Relaxed structures from a DFT study of the bcc W(110) / 3.5 H atoms per nm² / bcc W(110) junction

They can include metastable forms and reference structures, such as a clean host or a free molecule. Learned potentials proposed many of the starting structures, and made any amorphous part.

The stack (H2W80), relaxed in r2SCAN under constraints:
82
Lattice="7.7624 0 0 2.5875 7.3185 0 0 0 34" pbc="T T F"
W 3.881 0 6.5
W 1.294 0.915 6.5
W 6.469 1.83 6.5
W 3.881 2.744 6.5
W 1.294 3.659 6.5
W 6.469 4.574 6.5
W 3.881 5.489 6.5
W 9.056 6.404 6.5
W 0 0 8.741
W 5.175 0.915 8.741
W 2.587 1.83 8.741
W 7.762 2.744 8.741
W 5.175 3.659 8.741
W 2.587 4.574 8.741
W 7.762 5.489 8.741
W 5.175 6.404 8.741
W 3.889 0.005 10.977
W 1.292 0.918 10.988
W 6.47 1.83 10.989
W 3.879 2.742 10.984
W 1.293 3.658 10.99
W 6.471 4.571 10.988
W 3.879 5.488 10.986
W 9.053 6.402 10.983
W 7.717 0.014 13.211
W 5.172 0.912 13.241
W 2.588 1.848 13.239
W 7.768 2.748 13.249
W 5.173 3.611 13.211
W 2.577 4.566 13.237
W 7.779 5.483 13.239
W 5.224 6.438 13.166
H 5.168 5.041 14.377
H 3.889 6.851 14.373
W 3.892 0.008 15.518
W 1.296 0.962 15.542
W 6.465 1.827 15.504
W 3.881 2.726 15.515
W 1.297 3.661 15.513
W 6.514 4.559 15.542
W 9.041 6.409 15.515
W 3.835 5.455 15.588
W 7.76 0.002 17.763
W 5.177 0.916 17.762
W 2.59 1.831 17.769
W 7.762 2.744 17.762
W 5.176 3.655 17.763
W 2.58 4.569 17.776
W 7.765 5.49 17.769
W 5.178 6.405 17.766
W 3.883 0.001 20.007
W 1.293 0.914 20.007
W 6.469 1.83 20.006
W 3.882 2.744 20.009
W 9.054 3.657 20.012
W 6.468 4.573 20.007
W 3.883 5.489 20.009
W 9.056 6.404 20.009
W 0.001 0.001 22.247
W 5.176 0.915 22.248
W 2.589 1.829 22.248
W 7.763 2.745 22.247
W 5.176 3.66 22.247
W 2.588 4.574 22.248
W 7.763 5.49 22.248
W 5.176 6.404 22.247
W 3.882 0.001 24.492
W 1.295 0.916 24.492
W 6.47 1.831 24.492
W 3.882 2.745 24.492
W 1.295 3.66 24.492
W 6.47 4.575 24.492
W 3.882 5.49 24.492
W 9.057 6.405 24.492
W 0.001 0.001 26.733
W 5.176 0.916 26.733
W 2.589 1.831 26.733
W 7.764 2.745 26.733
W 5.176 3.66 26.733
W 2.589 4.575 26.733
W 7.764 5.49 26.733
W 5.176 6.405 26.733

The stack (H2W80), relaxed in r2SCAN under constraints:
82
Lattice="7.7624 0 0 2.5875 7.3185 0 0 0 34" pbc="T T F"
W 3.881 0 6.5
W 1.294 0.915 6.5
W 6.469 1.83 6.5
W 3.881 2.744 6.5
W 1.294 3.659 6.5
W 6.469 4.574 6.5
W 3.881 5.489 6.5
W 9.056 6.404 6.5
W 0 0 8.741
W 5.175 0.915 8.741
W 2.587 1.83 8.741
W 7.762 2.744 8.741
W 5.175 3.659 8.741
W 2.587 4.574 8.741
W 7.762 5.489 8.741
W 5.175 6.404 8.741
W 1.299 0.915 10.98
W 6.466 1.829 10.98
W 3.879 2.748 10.989
W 1.298 3.662 10.983
W 6.466 4.576 10.988
W 3.885 5.486 10.991
W 9.055 6.403 10.988
W 6.465 7.315 10.985
W 5.134 0.931 13.204
W 2.59 1.831 13.236
W 7.753 2.772 13.18
W 5.173 3.664 13.247
W 2.588 4.57 13.243
W 7.761 5.484 13.242
W 5.185 6.398 13.24
W 2.632 7.289 13.196
H 6.485 0.474 14.366
H 8.084 2.275 14.923
W 1.336 0.866 15.53
W 3.87 2.746 15.508
W 1.324 3.697 15.528
W 6.462 4.59 15.509
W 3.889 5.481 15.507
W 9.062 6.368 15.546
W 6.467 7.317 15.513
W 6.408 1.867 15.574
W 7.762 0.003 17.766
W 5.167 0.914 17.773
W 2.587 1.834 17.765
W 7.764 2.751 17.78
W 5.171 3.666 17.765
W 2.593 4.577 17.769
W 7.758 5.49 17.769
W 5.177 6.401 17.764
W 3.879 0.001 20.01
W 1.295 0.917 20.01
W 6.466 1.832 20.011
W 3.881 2.748 20.01
W 1.295 3.663 20.011
W 6.467 4.577 20.01
W 3.881 5.492 20.009
W 9.056 6.406 20.011
W 7.762 0.003 22.249
W 5.175 0.918 22.249
W 2.587 1.832 22.249
W 7.762 2.747 22.249
W 5.174 3.662 22.249
W 2.587 4.577 22.249
W 7.762 5.492 22.25
W 5.174 6.407 22.249
W 3.881 0.004 24.494
W 1.293 0.918 24.494
W 6.468 1.833 24.494
W 3.881 2.748 24.494
W 9.056 3.663 24.494
W 6.468 4.578 24.494
W 3.881 5.493 24.494
W 9.056 6.407 24.494
W 7.762 0.004 26.735
W 5.174 0.918 26.735
W 2.587 1.833 26.735
W 7.762 2.748 26.735
W 5.174 3.663 26.735
W 2.587 4.578 26.735
W 7.762 5.493 26.735
W 5.174 6.407 26.735

The stack (H2W80), relaxed in r2SCAN under constraints:
82
Lattice="7.7624 0 0 2.5875 7.3185 0 0 0 34" pbc="T T F"
W 3.881 0 6.5
W 1.294 0.915 6.5
W 6.469 1.83 6.5
W 3.881 2.744 6.5
W 1.294 3.659 6.5
W 6.469 4.574 6.5
W 3.881 5.489 6.5
W 9.056 6.404 6.5
W 0 0 8.741
W 5.175 0.915 8.741
W 2.587 1.83 8.741
W 7.762 2.744 8.741
W 5.175 3.659 8.741
W 2.587 4.574 8.741
W 7.762 5.489 8.741
W 5.175 6.404 8.741
W 3.882 0.001 10.985
W 1.294 0.915 10.985
W 6.469 1.83 10.986
W 3.882 2.744 10.986
W 1.295 3.659 10.986
W 6.469 4.574 10.985
W 3.882 5.489 10.986
W 9.057 6.403 10.985
W 0 0 13.226
W 5.177 0.914 13.225
W 2.586 1.829 13.225
W 7.763 2.745 13.224
W 5.177 3.66 13.223
W 2.588 4.574 13.226
W 7.766 5.491 13.224
W 5.175 6.404 13.225
W 3.881 0.001 15.471
W 1.288 0.912 15.466
W 6.47 1.828 15.469
W 3.878 2.745 15.453
W 1.294 3.661 15.471
W 6.477 4.581 15.459
W 3.88 5.491 15.47
W 9.061 6.4 15.473
W 5.208 0.86 17.702
W 2.532 1.814 17.7
W 7.767 2.74 17.717
W 5.199 3.719 17.652
W 2.583 4.583 17.726
W 7.77 5.482 17.72
W 5.181 6.413 17.725
W 2.596 7.31 17.722
H 4.187 2.293 18.281
H 5.503 3.222 19.432
W 1.304 0.91 19.992
W 6.513 1.782 20.01
W 9.05 3.659 19.987
W 6.51 4.627 20.011
W 3.879 5.499 19.985
W 9.068 6.397 19.991
W 6.476 7.315 19.995
W 3.824 2.745 20.06
W 5.181 0.915 22.245
W 7.766 2.747 22.243
W 2.59 4.579 22.243
W 7.773 5.495 22.247
W 5.178 6.407 22.242
W 2.595 7.316 22.241
W 2.585 1.828 22.254
W 5.181 3.665 22.26
W 3.886 0.002 24.49
W 1.298 0.917 24.49
W 6.473 1.832 24.49
W 3.886 2.747 24.49
W 1.298 3.662 24.49
W 6.473 4.576 24.49
W 3.886 5.491 24.49
W 9.061 6.406 24.49
W 0.004 0.002 26.731
W 5.179 0.917 26.731
W 2.592 1.832 26.731
W 7.767 2.747 26.731
W 5.179 3.662 26.731
W 2.592 4.576 26.731
W 7.767 5.491 26.731
W 5.179 6.406 26.731

The stack (H2W80), relaxed in r2SCAN under constraints:
82
Lattice="7.7624 0 0 2.5875 7.3185 0 0 0 34" pbc="T T F"
W 3.881 0 6.5
W 1.294 0.915 6.5
W 6.469 1.83 6.5
W 3.881 2.744 6.5
W 1.294 3.659 6.5
W 6.469 4.574 6.5
W 3.881 5.489 6.5
W 9.056 6.404 6.5
W 0 0 8.741
W 5.175 0.915 8.741
W 2.587 1.83 8.741
W 7.762 2.744 8.741
W 5.175 3.659 8.741
W 2.587 4.574 8.741
W 7.762 5.489 8.741
W 5.175 6.404 8.741
W 3.881 0 10.986
W 1.294 0.916 10.986
W 6.469 1.831 10.984
W 3.882 2.745 10.987
W 1.294 3.66 10.988
W 6.469 4.575 10.987
W 3.881 5.489 10.986
W 9.056 6.403 10.985
W 5.18 0.917 13.22
W 2.588 1.832 13.225
W 7.762 2.749 13.226
W 5.178 3.66 13.227
W 2.586 4.574 13.228
W 7.765 5.486 13.228
W 5.174 6.402 13.226
W 10.347 7.316 13.219
W 1.251 0.932 15.438
W 6.512 7.303 15.434
W 6.466 1.836 15.471
W 3.886 2.754 15.474
W 9.055 3.666 15.483
W 6.471 4.571 15.482
W 3.877 5.474 15.47
W 9.066 6.4 15.478
H 2.565 0.449 16.602
W 0.003 0.006 17.74
W 5.237 0.922 17.723
W 7.754 2.749 17.734
W 5.177 3.647 17.739
W 2.583 4.586 17.738
W 7.776 5.482 17.736
W 2.563 1.92 17.755
W 5.149 6.31 17.757
H 3.553 0.463 18.336
W 1.288 0.917 20.006
W 6.471 1.829 20.002
W 3.889 2.757 20.012
W 9.054 3.662 20.001
W 6.476 4.567 19.997
W 3.879 5.484 20.009
W 9.064 6.401 19.998
W 6.484 7.3 20.062
W 2.589 1.83 22.249
W 7.767 2.743 22.243
W 5.18 3.657 22.247
W 2.588 4.572 22.245
W 7.768 5.486 22.247
W 2.591 7.317 22.246
W 5.183 0.915 22.254
W 5.176 6.399 22.255
W 1.297 0.913 24.493
W 6.472 1.828 24.493
W 3.885 2.743 24.493
W 1.297 3.658 24.493
W 6.472 4.573 24.493
W 3.885 5.487 24.493
W 9.06 6.402 24.493
W 6.472 7.317 24.493
W 5.179 0.913 26.734
W 2.591 1.828 26.734
W 7.766 2.743 26.734
W 5.179 3.658 26.734
W 2.591 4.573 26.734
W 7.766 5.487 26.734
W 5.179 6.402 26.734
W 2.591 7.317 26.734

The stack (H2W80), relaxed in r2SCAN under constraints:
82
Lattice="7.7624 0 0 2.5875 7.3185 0 0 0 34" pbc="T T F"
W 3.881 0 6.5
W 1.294 0.915 6.5
W 6.469 1.83 6.5
W 3.881 2.744 6.5
W 1.294 3.659 6.5
W 6.469 4.574 6.5
W 3.881 5.489 6.5
W 9.056 6.404 6.5
W 0 0 8.741
W 5.175 0.915 8.741
W 2.587 1.83 8.741
W 7.762 2.744 8.741
W 5.175 3.659 8.741
W 2.587 4.574 8.741
W 7.762 5.489 8.741
W 5.175 6.404 8.741
W 3.888 0 10.983
W 1.287 0.915 10.983
W 6.472 1.826 10.989
W 3.878 2.741 10.982
W 1.293 3.659 10.988
W 6.47 4.574 10.988
W 3.885 5.492 10.982
W 9.053 6.407 10.989
W 7.756 0.008 13.246
W 5.182 0.907 13.246
W 2.585 1.791 13.206
W 7.76 2.747 13.243
W 5.184 3.608 13.201
W 2.58 4.626 13.201
W 7.766 5.487 13.243
W 5.179 6.443 13.206
H 2.603 3.214 14.378
H 5.159 5.019 14.378
W 3.883 0.005 15.512
W 1.293 0.91 15.512
W 6.476 1.822 15.509
W 9.022 3.671 15.549
W 6.505 4.563 15.549
W 9.051 6.411 15.509
W 3.924 2.718 15.553
W 3.84 5.516 15.553
W 7.76 0.003 17.764
W 5.18 0.912 17.764
W 2.587 1.829 17.765
W 7.762 2.74 17.771
W 5.179 3.661 17.772
W 2.586 4.573 17.772
W 7.765 5.494 17.771
W 5.178 6.405 17.765
W 3.883 0.002 20.008
W 1.295 0.914 20.008
W 6.47 1.83 20.01
W 3.882 2.744 20.01
W 1.295 3.659 20.011
W 6.47 4.575 20.011
W 3.884 5.491 20.01
W 9.058 6.405 20.01
W 0.002 0.001 22.249
W 5.176 0.916 22.249
W 2.59 1.83 22.249
W 7.764 2.745 22.249
W 5.177 3.661 22.249
W 2.589 4.574 22.249
W 7.764 5.49 22.249
W 5.176 6.405 22.249
W 3.883 0.001 24.493
W 1.296 0.916 24.493
W 6.471 1.831 24.493
W 3.883 2.746 24.493
W 1.296 3.661 24.493
W 6.471 4.575 24.493
W 3.883 5.49 24.493
W 9.058 6.405 24.493
W 0.002 0.001 26.734
W 5.177 0.916 26.734
W 2.589 1.831 26.734
W 7.764 2.746 26.734
W 5.177 3.661 26.734
W 2.589 4.575 26.734
W 7.764 5.49 26.734
W 5.177 6.405 26.734

The stack (H2W80), relaxed in r2SCAN under constraints:
82
Lattice="7.7624 0 0 2.5875 7.3185 0 0 0 34" pbc="T T F"
W 3.881 0 6.5
W 1.294 0.915 6.5
W 6.469 1.83 6.5
W 3.881 2.744 6.5
W 1.294 3.659 6.5
W 6.469 4.574 6.5
W 3.881 5.489 6.5
W 9.056 6.404 6.5
W 0 0 8.741
W 5.175 0.915 8.741
W 2.587 1.83 8.741
W 7.762 2.744 8.741
W 5.175 3.659 8.741
W 2.587 4.574 8.741
W 7.762 5.489 8.741
W 5.175 6.404 8.741
W 1.292 0.917 10.989
W 6.471 1.829 10.988
W 3.88 2.745 10.988
W 1.296 3.657 10.989
W 6.472 4.576 10.982
W 3.875 5.489 10.983
W 9.063 6.403 10.982
W 6.466 7.317 10.982
W 7.761 0.004 13.245
W 5.177 0.876 13.201
W 2.581 1.836 13.243
W 7.77 2.739 13.243
W 5.174 3.699 13.201
W 2.59 4.57 13.245
W 7.809 5.467 13.206
W 5.13 6.426 13.207
H 5.175 2.287 14.378
H 6.47 5.947 14.375
W 1.297 0.912 15.51
W 6.514 1.808 15.549
W 3.837 2.767 15.549
W 9.054 3.663 15.51
W 3.875 5.495 15.512
W 9.064 6.399 15.512
W 3.88 0.039 15.555
W 6.472 4.535 15.555
W 5.179 0.917 17.772
W 2.582 1.831 17.771
W 7.769 2.744 17.771
W 5.173 3.658 17.772
W 2.586 4.577 17.764
W 7.766 5.489 17.765
W 5.174 6.404 17.765
W 2.591 7.317 17.763
W 3.881 0 20.01
W 1.295 0.914 20.01
W 6.471 1.83 20.012
W 3.881 2.746 20.012
W 1.295 3.662 20.01
W 6.471 4.575 20.01
W 3.882 5.489 20.008
W 9.058 6.406 20.008
W 0.002 0 22.249
W 5.177 0.916 22.249
W 2.589 1.83 22.249
W 7.764 2.745 22.249
W 5.176 3.66 22.249
W 2.589 4.575 22.249
W 7.764 5.49 22.249
W 5.177 6.404 22.249
W 3.883 0.001 24.493
W 1.296 0.916 24.493
W 6.471 1.831 24.493
W 3.883 2.746 24.493
W 1.296 3.66 24.493
W 6.471 4.575 24.493
W 3.883 5.49 24.493
W 9.058 6.405 24.493
W 0.002 0.001 26.734
W 5.177 0.916 26.734
W 2.589 1.831 26.734
W 7.764 2.746 26.734
W 5.177 3.66 26.734
W 2.589 4.575 26.734
W 7.764 5.49 26.734
W 5.177 6.405 26.734

The stack (H2W80), relaxed in r2SCAN under constraints:
82
Lattice="7.7624 0 0 2.5875 7.3185 0 0 0 34" pbc="T T F"
W 3.881 0 6.5
W 1.294 0.915 6.5
W 6.469 1.83 6.5
W 3.881 2.744 6.5
W 1.294 3.659 6.5
W 6.469 4.574 6.5
W 3.881 5.489 6.5
W 9.056 6.404 6.5
W 0 0 8.741
W 5.175 0.915 8.741
W 2.587 1.83 8.741
W 7.762 2.744 8.741
W 5.175 3.659 8.741
W 2.587 4.574 8.741
W 7.762 5.489 8.741
W 5.175 6.404 8.741
W 1.291 0.911 10.984
W 6.471 1.827 10.98
W 3.882 2.744 10.987
W 1.298 3.662 10.982
W 6.469 4.574 10.989
W 3.883 5.495 10.983
W 9.055 6.405 10.99
W 6.468 7.312 10.984
W 0.002 0 13.245
W 5.149 0.868 13.23
W 2.593 1.785 13.208
W 7.811 2.762 13.221
W 5.15 3.705 13.221
W 2.584 4.627 13.208
W 7.754 5.483 13.247
W 5.174 6.404 13.244
H 6.148 2.293 13.829
H 2.594 3.208 14.387
W 1.296 0.903 15.513
W 6.464 4.586 15.518
W 3.882 5.499 15.517
W 9.058 6.402 15.507
W 6.468 7.313 15.511
W 6.488 1.807 15.573
W 3.918 2.728 15.557
W 9.013 3.673 15.552
W 5.176 0.907 17.772
W 2.589 1.826 17.764
W 7.764 2.742 17.778
W 5.179 3.662 17.772
W 2.591 4.574 17.762
W 7.762 5.489 17.762
W 5.177 6.402 17.76
W 2.59 7.314 17.765
W 1.295 0.912 20.009
W 6.47 1.827 20.013
W 3.883 2.742 20.009
W 1.298 3.659 20.009
W 6.471 4.574 20.01
W 3.884 5.487 20.007
W 9.058 6.401 20.007
W 6.469 7.316 20.008
W 5.177 0.913 22.248
W 2.59 1.828 22.248
W 7.765 2.743 22.249
W 5.177 3.658 22.248
W 2.59 4.573 22.248
W 7.765 5.488 22.248
W 5.177 6.403 22.249
W 2.59 7.317 22.248
W 1.296 0.914 24.493
W 6.471 1.829 24.493
W 3.884 2.743 24.493
W 1.296 3.658 24.493
W 6.471 4.573 24.493
W 3.884 5.488 24.493
W 9.059 6.403 24.493
W 6.471 7.317 24.493
W 5.178 0.914 26.733
W 2.59 1.829 26.733
W 7.765 2.743 26.733
W 5.178 3.658 26.733
W 2.59 4.573 26.733
W 7.765 5.488 26.733
W 5.178 6.403 26.733
W 2.59 7.317 26.733

The stack (H2W80), relaxed in r2SCAN under constraints:
82
Lattice="7.7624 0 0 2.5875 7.3185 0 0 0 34" pbc="T T F"
W 3.881 0 6.5
W 1.294 0.915 6.5
W 6.469 1.83 6.5
W 3.881 2.744 6.5
W 1.294 3.659 6.5
W 6.469 4.574 6.5
W 3.881 5.489 6.5
W 9.056 6.404 6.5
W 0 0 8.741
W 5.175 0.915 8.741
W 2.587 1.83 8.741
W 7.762 2.744 8.741
W 5.175 3.659 8.741
W 2.587 4.574 8.741
W 7.762 5.489 8.741
W 5.175 6.404 8.741
W 3.882 0 10.985
W 1.293 0.914 10.986
W 6.47 1.828 10.986
W 3.881 2.744 10.986
W 1.294 3.66 10.985
W 6.47 4.575 10.986
W 3.882 5.488 10.987
W 9.058 6.405 10.986
W 5.175 0.915 13.226
W 2.583 1.828 13.22
W 7.764 2.746 13.226
W 5.175 3.661 13.219
W 2.589 4.576 13.227
W 7.767 5.493 13.221
W 5.174 6.404 13.227
W 2.592 7.313 13.227
W 3.881 0.003 15.473
W 1.3 0.911 15.479
W 6.501 1.785 15.452
W 3.828 2.731 15.462
W 9.055 3.662 15.474
W 6.501 4.622 15.463
W 3.881 5.493 15.482
W 9.061 6.398 15.479
H 5.5 3.2 16.06
W 5.119 0.891 17.726
W 2.582 1.829 17.74
W 7.806 2.792 17.725
W 2.59 4.57 17.736
W 7.768 5.496 17.739
W 5.181 6.402 17.736
W 2.622 7.272 17.722
W 5.159 3.685 17.8
H 6.79 1.376 18.31
W 3.881 0.003 20.001
W 1.303 0.914 20.001
W 3.875 2.746 20.004
W 1.295 3.663 20.001
W 6.472 4.582 20.004
W 3.882 5.491 20.002
W 9.057 6.396 20.001
W 6.46 1.847 20.058
W 0.002 0.001 22.245
W 2.586 1.832 22.245
W 5.174 3.664 22.249
W 2.589 4.578 22.243
W 7.764 5.493 22.245
W 5.175 6.406 22.243
W 5.172 0.916 22.252
W 7.766 2.75 22.252
W 3.882 0.004 24.491
W 1.294 0.918 24.491
W 6.469 1.833 24.491
W 3.882 2.748 24.491
W 9.057 3.663 24.491
W 6.469 4.578 24.491
W 3.882 5.492 24.491
W 9.057 6.407 24.491
W 7.763 0.004 26.732
W 5.175 0.918 26.732
W 2.588 1.833 26.732
W 7.763 2.748 26.732
W 5.175 3.663 26.732
W 2.588 4.578 26.732
W 7.763 5.492 26.732
W 5.175 6.407 26.732

The stack (H2W80), relaxed in r2SCAN under constraints:
82
Lattice="7.7624 0 0 2.5875 7.3185 0 0 0 34" pbc="T T F"
W 3.881 0 6.5
W 1.294 0.915 6.5
W 6.469 1.83 6.5
W 3.881 2.744 6.5
W 1.294 3.659 6.5
W 6.469 4.574 6.5
W 3.881 5.489 6.5
W 9.056 6.404 6.5
W 0 0 8.741
W 5.175 0.915 8.741
W 2.587 1.83 8.741
W 7.762 2.744 8.741
W 5.175 3.659 8.741
W 2.587 4.574 8.741
W 7.762 5.489 8.741
W 5.175 6.404 8.741
W 3.881 0 10.986
W 1.294 0.916 10.984
W 6.469 1.831 10.986
W 3.883 2.746 10.987
W 1.295 3.66 10.986
W 6.469 4.574 10.987
W 3.881 5.488 10.986
W 9.056 6.402 10.986
W 5.175 0.916 13.218
W 2.591 1.833 13.221
W 7.766 2.751 13.221
W 5.175 3.662 13.231
W 2.592 4.57 13.229
W 7.761 5.489 13.23
W 5.172 6.4 13.221
W 10.347 7.317 13.22
W 1.298 0.896 15.425
W 6.492 1.882 15.461
W 3.877 2.752 15.485
W 1.3 3.663 15.481
W 6.472 4.583 15.484
W 3.888 5.481 15.488
W 9.089 6.356 15.466
W 6.42 7.304 15.469
H 5.502 0.458 16.062
H 0.97 1.374 17.171
W 5.171 3.669 17.745
W 2.587 4.567 17.749
W 5.182 6.398 17.748
W 5.174 0.935 17.808
W 2.639 1.845 17.764
W 7.733 2.794 17.767
W 7.759 5.487 17.752
W 10.33 7.268 17.772
W 1.297 0.915 20.015
W 6.474 1.833 20.013
W 3.887 2.75 20.012
W 1.298 3.66 20.003
W 6.467 4.58 20.004
W 3.884 5.488 20.002
W 9.055 6.399 20.012
W 6.468 7.317 20.012
W 0.002 0.001 22.247
W 5.177 0.916 22.249
W 2.59 1.831 22.246
W 7.765 2.748 22.247
W 5.178 3.661 22.247
W 2.59 4.575 22.246
W 7.764 5.489 22.247
W 5.176 6.404 22.246
W 3.883 0.002 24.492
W 1.296 0.916 24.492
W 6.471 1.831 24.492
W 3.883 2.746 24.492
W 1.296 3.661 24.492
W 6.471 4.576 24.492
W 3.883 5.49 24.492
W 9.058 6.405 24.492
W 0.002 0.002 26.732
W 5.177 0.916 26.732
W 2.59 1.831 26.732
W 7.765 2.746 26.732
W 5.177 3.661 26.732
W 2.59 4.576 26.732
W 7.765 5.49 26.732
W 5.177 6.405 26.732

The stack (H2W80), relaxed in r2SCAN under constraints:
82
Lattice="7.7624 0 0 2.5875 7.3185 0 0 0 34" pbc="T T F"
W 3.881 0 6.5
W 1.294 0.915 6.5
W 6.469 1.83 6.5
W 3.881 2.744 6.5
W 1.294 3.659 6.5
W 6.469 4.574 6.5
W 3.881 5.489 6.5
W 9.056 6.404 6.5
W 0 0 8.741
W 5.175 0.915 8.741
W 2.587 1.83 8.741
W 7.762 2.744 8.741
W 5.175 3.659 8.741
W 2.587 4.574 8.741
W 7.762 5.489 8.741
W 5.175 6.404 8.741
W 1.294 0.913 10.986
W 6.466 1.828 10.981
W 3.886 2.748 10.98
W 1.295 3.66 10.987
W 6.468 4.577 10.989
W 3.882 5.489 10.989
W 9.056 6.403 10.988
W 6.47 7.314 10.986
W 5.179 0.908 13.227
W 2.634 1.816 13.193
W 7.721 2.76 13.198
W 5.167 3.667 13.234
W 2.592 4.584 13.233
W 7.763 5.492 13.239
W 5.178 6.397 13.239
W 2.586 7.308 13.232
H 1.302 2.297 14.365
W 1.342 0.849 15.498
W 6.417 1.852 15.462
W 3.885 2.746 15.5
W 9.059 3.721 15.536
W 6.468 4.579 15.498
W 3.886 5.479 15.502
W 9.057 6.403 15.497
W 6.483 7.315 15.494
H 7.758 1.373 16.625
W 5.172 0.919 17.759
W 2.601 1.83 17.76
W 7.767 2.794 17.794
W 5.175 3.662 17.753
W 2.599 4.572 17.764
W 7.762 5.502 17.757
W 5.186 6.403 17.752
W 2.589 7.273 17.798
W 3.886 0.003 20.006
W 1.3 0.918 20.009
W 6.472 1.832 20.008
W 3.887 2.749 20.007
W 1.302 3.665 20.014
W 6.471 4.58 20.006
W 3.891 5.49 20.008
W 9.057 6.404 20.015
W 0.006 0.004 22.248
W 5.179 0.918 22.248
W 2.593 1.833 22.247
W 7.767 2.748 22.248
W 5.181 3.662 22.247
W 2.594 4.577 22.25
W 7.766 5.492 22.249
W 5.18 6.408 22.247
W 3.886 0.004 24.493
W 1.299 0.919 24.493
W 6.474 1.834 24.493
W 3.886 2.749 24.493
W 1.299 3.663 24.493
W 6.474 4.578 24.493
W 3.886 5.493 24.493
W 9.061 6.408 24.493
W 0.005 0.004 26.733
W 5.18 0.919 26.733
W 2.592 1.834 26.733
W 7.767 2.749 26.733
W 5.18 3.663 26.733
W 2.592 4.578 26.733
W 7.767 5.493 26.733
W 5.18 6.408 26.733

The stack (H2W80), relaxed in r2SCAN under constraints:
82
Lattice="7.7624 0 0 2.5875 7.3185 0 0 0 34" pbc="T T F"
W 3.881 0 6.5
W 1.294 0.915 6.5
W 6.469 1.83 6.5
W 3.881 2.744 6.5
W 1.294 3.659 6.5
W 6.469 4.574 6.5
W 3.881 5.489 6.5
W 9.056 6.404 6.5
W 0 0 8.741
W 5.175 0.915 8.741
W 2.587 1.83 8.741
W 7.762 2.744 8.741
W 5.175 3.659 8.741
W 2.587 4.574 8.741
W 7.762 5.489 8.741
W 5.175 6.404 8.741
W 3.881 0 10.986
W 1.294 0.914 10.985
W 6.47 1.829 10.987
W 3.883 2.746 10.986
W 1.295 3.661 10.984
W 6.469 4.574 10.986
W 3.883 5.487 10.987
W 9.056 6.404 10.988
W 5.175 0.916 13.227
W 2.589 1.831 13.216
W 7.767 2.748 13.222
W 5.179 3.656 13.228
W 2.586 4.578 13.228
W 7.759 5.486 13.223
W 5.175 6.405 13.228
W 2.589 7.317 13.219
W 6.51 1.823 15.45
W 3.842 2.752 15.45
W 1.333 0.959 15.468
W 9.056 3.669 15.486
W 6.476 4.577 15.484
W 3.917 5.447 15.474
W 8.999 6.385 15.473
W 6.463 7.308 15.483
H 2.908 6.864 16.056
H 5.178 2.289 16.618
W 7.758 0.016 17.804
W 5.173 0.869 17.785
W 2.583 1.833 17.755
W 7.772 2.746 17.75
W 5.179 3.705 17.789
W 2.584 4.565 17.752
W 7.766 5.481 17.753
W 5.183 6.409 17.756
W 1.299 0.917 20.012
W 6.47 1.832 20.008
W 3.884 2.746 20.004
W 1.295 3.661 20.005
W 6.474 4.576 20.01
W 3.881 5.49 20.007
W 9.058 6.4 20.012
W 6.467 7.317 20.012
W 0.002 0.001 22.248
W 5.177 0.916 22.247
W 2.591 1.831 22.247
W 7.765 2.746 22.246
W 5.177 3.66 22.246
W 2.59 4.574 22.246
W 7.765 5.489 22.248
W 5.176 6.404 22.248
W 3.883 0.001 24.492
W 1.296 0.916 24.492
W 6.471 1.831 24.492
W 3.883 2.746 24.492
W 1.296 3.661 24.492
W 6.471 4.575 24.492
W 3.883 5.49 24.492
W 9.058 6.405 24.492
W 0.002 0.001 26.733
W 5.177 0.916 26.733
W 2.59 1.831 26.733
W 7.764 2.746 26.733
W 5.177 3.661 26.733
W 2.59 4.575 26.733
W 7.764 5.49 26.733
W 5.177 6.405 26.733

The stack (H2W80), relaxed in r2SCAN under constraints:
82
Lattice="7.7624 0 0 2.5875 7.3185 0 0 0 34" pbc="T T F"
W 3.881 0 6.5
W 1.294 0.915 6.5
W 6.469 1.83 6.5
W 3.881 2.744 6.5
W 1.294 3.659 6.5
W 6.469 4.574 6.5
W 3.881 5.489 6.5
W 9.056 6.404 6.5
W 0 0 8.741
W 5.175 0.915 8.741
W 2.587 1.83 8.741
W 7.762 2.744 8.741
W 5.175 3.659 8.741
W 2.587 4.574 8.741
W 7.762 5.489 8.741
W 5.175 6.404 8.741
W 3.882 0 10.985
W 1.295 0.916 10.986
W 6.468 1.831 10.985
W 3.882 2.745 10.986
W 1.295 3.659 10.986
W 6.468 4.574 10.986
W 3.881 5.489 10.987
W 9.056 6.403 10.986
W 0.001 -0.001 13.216
W 5.175 0.915 13.225
W 2.595 1.832 13.221
W 7.763 2.745 13.226
W 5.173 3.665 13.226
W 2.59 4.575 13.227
W 7.759 5.485 13.223
W 5.177 6.404 13.227
W 3.892 -0.001 15.48
W 1.348 0.93 15.462
W 6.433 1.875 15.456
W 3.876 2.752 15.479
W 9.052 3.656 15.47
W 6.465 4.583 15.48
W 3.892 5.487 15.476
W 9.024 6.358 15.462
H 7.439 0.458 16.052
W 5.174 0.913 17.742
W 2.623 1.783 17.724
W 7.709 2.743 17.725
W 5.168 3.661 17.739
W 2.622 4.62 17.717
W 7.759 5.497 17.742
W 5.185 6.397 17.736
W 2.605 7.31 17.798
H 1.618 3.203 18.314
W 1.299 0.908 20.012
W 6.47 1.833 20.003
W 3.893 2.745 20.001
W 6.467 4.576 19.994
W 3.887 5.489 20.002
W 9.055 6.406 20.003
W 6.474 7.317 20.001
W 9.049 3.677 20.057
W 0.003 0.002 22.246
W 5.177 0.916 22.243
W 2.594 1.831 22.247
W 5.178 3.661 22.244
W 7.762 5.492 22.247
W 5.18 6.406 22.243
W 7.762 2.745 22.252
W 2.594 4.578 22.252
W 3.885 0.002 24.491
W 1.297 0.917 24.491
W 6.472 1.832 24.491
W 3.885 2.746 24.491
W 1.297 3.661 24.491
W 6.472 4.576 24.491
W 3.885 5.491 24.491
W 9.059 6.406 24.491
W 0.003 0.002 26.732
W 5.178 0.917 26.732
W 2.591 1.832 26.732
W 7.766 2.746 26.732
W 5.178 3.661 26.732
W 2.591 4.576 26.732
W 7.766 5.491 26.732
W 5.178 6.406 26.732
